Relaxed structures: I4/mcm CuAl2(101) on I4/mmm K2HgO2(001)

5 cells of CuAl2(101) on 8 of K2HgO2(001), with [10-1] along [010]; the film is strained by +3.0% and +0.5% in the plane and −1.5% along its normal. The learned potential PET-MAD placed the film on the substrate, for up to three pairs of terminations. DFT then relaxed up to 6 Å on each side of the interface, with the rest of the substrate held and the rest of the film rigid, and the same atoms of each slab alone.

The interface (70 Al, 35 Cu, 24 Hg, 48 K and 48 O atoms), relaxed in r2SCAN+rVV10:
225
Lattice="-7.7119 0 0 -3.856 -15.4239 0 0 0 48" pbc="T T F"
K -9.633 -13.493 7.411
K -5.777 -13.493 7.411
K -9.633 -9.637 7.411
K -5.777 -9.637 7.411
K -5.777 -5.781 7.411
K -1.921 -5.781 7.411
K -5.777 -1.925 7.411
K -1.921 -1.925 7.411
O -11.56 -15.421 7.832
O -7.704 -15.421 7.832
O -7.704 -11.565 7.832
O -3.848 -11.565 7.832
O -7.704 -7.709 7.832
O -3.848 -7.709 7.832
O -7.704 -3.853 7.832
O -3.848 -3.853 7.832
Hg -11.564 -15.421 9.807
Hg -7.708 -15.421 9.807
Hg -7.708 -11.565 9.807
Hg -3.852 -11.565 9.807
Hg -7.708 -7.709 9.807
Hg -3.852 -7.709 9.807
Hg -7.708 -3.853 9.807
Hg -3.852 -3.853 9.807
O -7.717 -11.569 11.777
O -3.861 -11.569 11.777
O -7.717 -7.713 11.777
O -3.861 -7.713 11.777
O -7.717 -3.857 11.777
O -3.861 -3.857 11.777
O -3.861 -0.001 11.777
O -0.005 -0.001 11.777
K -9.64 -13.496 12.163
K -5.784 -13.496 12.163
K -9.64 -9.64 12.163
K -5.784 -9.64 12.163
K -5.784 -5.784 12.163
K -1.928 -5.784 12.163
K -5.784 -1.928 12.163
K -1.928 -1.928 12.163
K -7.712 -11.568 14.402
K -3.856 -11.568 14.402
K -7.712 -7.712 14.402
K -3.856 -7.712 14.402
K -7.712 -3.856 14.402
K -3.856 -3.856 14.402
K -3.856 0 14.402
K 0 0 14.402
O -9.64 -13.496 14.793
O -5.784 -13.496 14.793
O -9.64 -9.64 14.793
O -5.784 -9.64 14.793
O -5.784 -5.784 14.793
O -1.928 -5.784 14.793
O -5.784 -1.928 14.793
O -1.928 -1.928 14.793
Hg -9.64 -13.496 16.779
Hg -5.784 -13.496 16.779
Hg -9.64 -9.64 16.779
Hg -5.784 -9.64 16.779
Hg -5.784 -5.784 16.779
Hg -1.928 -5.784 16.779
Hg -5.784 -1.928 16.779
Hg -1.928 -1.928 16.779
O -9.64 -13.496 18.766
O -5.784 -13.496 18.766
O -9.64 -9.64 18.766
O -5.784 -9.64 18.766
O -5.784 -5.784 18.766
O -1.928 -5.784 18.766
O -5.784 -1.928 18.766
O -1.928 -1.928 18.766
K -7.712 -11.568 19.157
K -3.856 -11.568 19.157
K -7.712 -7.712 19.157
K -3.856 -7.712 19.157
K -7.712 -3.856 19.157
K -3.856 -3.856 19.157
K -3.856 0 19.157
K 0 0 19.157
K -9.64 -13.496 21.396
K -5.784 -13.496 21.396
K -9.64 -9.64 21.396
K -5.784 -9.64 21.396
K -5.784 -5.784 21.396
K -1.928 -5.784 21.396
K -5.784 -1.928 21.396
K -1.928 -1.928 21.396
O -7.714 -15.421 21.706
O -7.711 -11.614 21.74
O -3.854 -11.6 21.724
O -7.713 -7.714 21.74
O -3.855 -7.709 21.742
O -7.71 -3.823 21.712
O -3.859 -3.811 21.727
O -0.027 0 22.563
Hg -3.87 -11.654 23.695
Hg -7.726 -11.58 23.709
Hg -3.861 -7.751 23.713
Hg -7.723 -7.712 23.71
Hg -3.868 -3.881 23.693
Hg -7.704 -3.805 23.683
Hg -3.84 -0.003 23.678
Hg -0.04 -0.009 24.508
O -7.701 -3.756 25.639
O -3.829 -0.019 25.637
O -3.888 -11.742 25.651
O -7.739 -11.54 25.672
O -3.867 -7.785 25.673
O -7.733 -7.715 25.669
O -3.872 -3.953 25.653
K -5.825 -9.66 26.049
K -9.534 -13.407 26.118
K -5.772 -5.847 26.128
K -1.967 -5.845 26.092
K -2.051 -2.115 26.142
K -9.633 -9.641 26.197
K -5.654 -2.095 26.212
K -5.924 -13.331 26.373
O -0.011 -0.023 26.589
Al -7.724 -0.099 28.338
Al -7.971 -12.144 29.073
Al -4.059 -9.089 29.084
Al -7.865 -6.073 29.098
Al -3.965 -3.048 29.074
Cu -9.728 -13.911 29.306
Cu -5.842 -10.793 29.317
Cu -1.97 -7.718 29.334
Cu -5.82 -4.651 29.337
Cu -1.962 -1.518 29.298
Al -7.415 -14.926 29.683
Al -3.517 -11.84 29.666
Al -7.371 -8.769 29.719
Al -7.394 -2.625 29.672
Al -3.5 -5.692 29.75
Al -5.949 -0.565 30.73
Al -5.901 -12.889 30.782
Al -9.746 -9.828 30.806
Al -5.875 -6.74 30.833
Al -2.007 -3.62 30.833
Cu -3.584 -13.9 31.121
Cu -3.579 -1.57 31.147
Cu -7.429 -10.832 31.18
Cu -3.563 -7.75 31.19
Cu -7.423 -4.66 31.18
Al -1.22 -0.515 31.422
Al -8.949 -12.925 31.532
Al -5.09 -9.827 31.54
Al -5.094 -3.635 31.535
Al -8.941 -6.734 31.554
Al -7.441 -14.909 32.64
Al -3.58 -11.824 32.641
Al -7.45 -2.527 32.618
Al -7.439 -8.732 32.654
Al -3.589 -5.638 32.659
Cu -5.097 -13.883 32.981
Cu -8.949 -10.795 33.011
Cu -5.091 -7.71 33.018
Cu -1.234 -4.607 33.016
Cu -5.101 -1.528 32.993
Al -10.432 -14.858 33.31
Al -2.716 -2.504 33.347
Al -6.563 -11.779 33.35
Al -2.709 -8.693 33.36
Al -6.564 -5.6 33.361
Al -8.958 -12.864 34.476
Al -5.102 -9.78 34.476
Al -8.958 -6.695 34.476
Al -5.102 -3.61 34.476
Al -1.246 -0.525 34.476
Cu -6.599 -13.862 34.829
Cu -2.743 -10.777 34.829
Cu -6.599 -7.692 34.829
Cu -2.743 -4.608 34.829
Cu -6.599 -1.523 34.829
Al -4.242 -12.864 35.184
Al -8.098 -9.779 35.184
Al -4.242 -6.694 35.184
Al -8.098 -3.609 35.184
Al -4.242 -0.524 35.184
Al -10.508 -14.874 36.307
Al -6.652 -11.789 36.307
Al -2.796 -8.704 36.307
Al -6.652 -5.62 36.307
Al -2.796 -2.535 36.307
Cu -8.157 -13.865 36.647
Cu -4.301 -10.78 36.647
Cu -8.157 -7.696 36.647
Cu -4.301 -4.611 36.647
Cu -0.445 -1.526 36.647
Al -5.789 -14.882 37.013
Al -9.645 -11.797 37.013
Al -5.789 -8.713 37.013
Al -1.933 -5.628 37.013
Al -5.789 -2.543 37.013
Al -4.315 -12.851 38.107
Al -8.171 -9.766 38.107
Al -4.315 -6.681 38.107
Al -8.171 -3.596 38.107
Al -4.315 -0.511 38.107
Cu -9.72 -13.887 38.497
Cu -5.864 -10.802 38.497
Cu -2.009 -7.718 38.497
Cu -5.864 -4.633 38.497
Cu -2.009 -1.548 38.497
Al -7.447 -12.829 38.855
Al -3.591 -9.745 38.855
Al -7.447 -6.66 38.855
Al -3.591 -3.575 38.855
Al -7.447 -0.49 38.855
Al -5.975 -14.893 39.953
Al -9.831 -11.808 39.953
Al -5.975 -8.724 39.953
Al -2.119 -5.639 39.953
Al -5.975 -2.554 39.953
Cu -3.634 -13.846 40.363
Cu -7.49 -10.761 40.363
Cu -3.634 -7.676 40.363
Cu -7.49 -4.592 40.363
Cu -3.634 -1.507 40.363
Al -9.282 -15.295 40.577
Al -5.426 -12.21 40.577
Al -9.282 -9.126 40.577
Al -5.426 -6.041 40.577
Al -1.57 -2.956 40.577

The strained slab of I4/mcm CuAl2(101) alone (70 Al and 35 Cu atoms), relaxed in r2SCAN+rVV10:
105
Lattice="-7.7119 0 0 -3.856 -15.4239 0 0 0 25.6" pbc="T T F"
Al -4.086 -15.345 6.992
Al -7.943 -12.26 6.992
Al -4.087 -9.175 6.992
Al -7.943 -6.09 6.992
Al -4.087 -3.005 6.993
Cu -9.75 -13.921 7.276
Cu -5.894 -10.836 7.276
Cu -2.038 -7.752 7.276
Cu -5.894 -4.667 7.276
Cu -2.038 -1.582 7.276
Al -7.434 -14.964 7.685
Al -3.578 -11.879 7.685
Al -7.434 -8.794 7.685
Al -3.578 -5.709 7.685
Al -7.434 -2.625 7.684
Al -5.948 -12.927 8.779
Al -9.804 -9.842 8.779
Al -5.948 -6.757 8.779
Al -2.092 -3.672 8.779
Al -5.948 -0.588 8.779
Cu -3.643 -13.954 9.13
Cu -7.498 -10.869 9.13
Cu -3.643 -7.785 9.13
Cu -7.498 -4.7 9.13
Cu -3.643 -1.615 9.13
Al -9.013 -12.936 9.486
Al -5.157 -9.851 9.486
Al -9.013 -6.766 9.486
Al -5.157 -3.681 9.486
Al -1.301 -0.597 9.486
Al -7.518 -14.943 10.616
Al -3.662 -11.858 10.616
Al -7.518 -8.774 10.616
Al -3.662 -5.689 10.616
Al -7.518 -2.604 10.616
Cu -5.173 -13.918 10.979
Cu -9.029 -10.834 10.979
Cu -5.173 -7.749 10.979
Cu -1.317 -4.664 10.979
Cu -5.173 -1.579 10.979
Al -10.509 -14.904 11.321
Al -6.654 -11.819 11.321
Al -2.797 -8.735 11.321
Al -6.654 -5.65 11.321
Al -2.797 -2.565 11.321
Al -9.051 -12.914 12.447
Al -5.195 -9.829 12.447
Al -9.051 -6.744 12.447
Al -5.195 -3.659 12.447
Al -1.339 -0.574 12.447
Cu -6.692 -13.911 12.8
Cu -2.836 -10.826 12.8
Cu -6.692 -7.741 12.8
Cu -2.836 -4.657 12.8
Cu -6.692 -1.572 12.8
Al -4.335 -12.913 13.155
Al -8.191 -9.828 13.155
Al -4.335 -6.743 13.155
Al -8.191 -3.658 13.155
Al -4.335 -0.574 13.155
Al -10.601 -14.923 14.278
Al -6.745 -11.838 14.278
Al -2.889 -8.754 14.278
Al -6.745 -5.669 14.278
Al -2.889 -2.584 14.278
Cu -8.25 -13.914 14.618
Cu -4.394 -10.829 14.618
Cu -8.25 -7.745 14.618
Cu -4.394 -4.66 14.618
Cu -0.538 -1.575 14.618
Al -5.882 -14.931 14.983
Al -9.738 -11.847 14.983
Al -5.882 -8.762 14.983
Al -2.026 -5.677 14.983
Al -5.882 -2.592 14.983
Al -4.408 -12.9 16.078
Al -8.264 -9.815 16.078
Al -4.408 -6.73 16.078
Al -8.264 -3.645 16.078
Al -4.408 -0.56 16.078
Cu -9.813 -13.936 16.468
Cu -5.957 -10.851 16.468
Cu -2.102 -7.767 16.468
Cu -5.957 -4.682 16.468
Cu -2.102 -1.597 16.468
Al -7.54 -12.878 16.825
Al -3.684 -9.794 16.825
Al -7.54 -6.709 16.825
Al -3.684 -3.624 16.825
Al -7.54 -0.539 16.825
Al -6.068 -14.942 17.924
Al -9.924 -11.857 17.924
Al -6.068 -8.773 17.924
Al -2.212 -5.688 17.924
Al -6.068 -2.603 17.924
Cu -3.727 -13.895 18.334
Cu -7.583 -10.81 18.334
Cu -3.727 -7.725 18.334
Cu -7.583 -4.641 18.334
Cu -3.727 -1.556 18.334
Al -9.375 -15.344 18.548
Al -5.519 -12.259 18.548
Al -9.375 -9.175 18.548
Al -5.519 -6.09 18.548
Al -1.663 -3.005 18.548
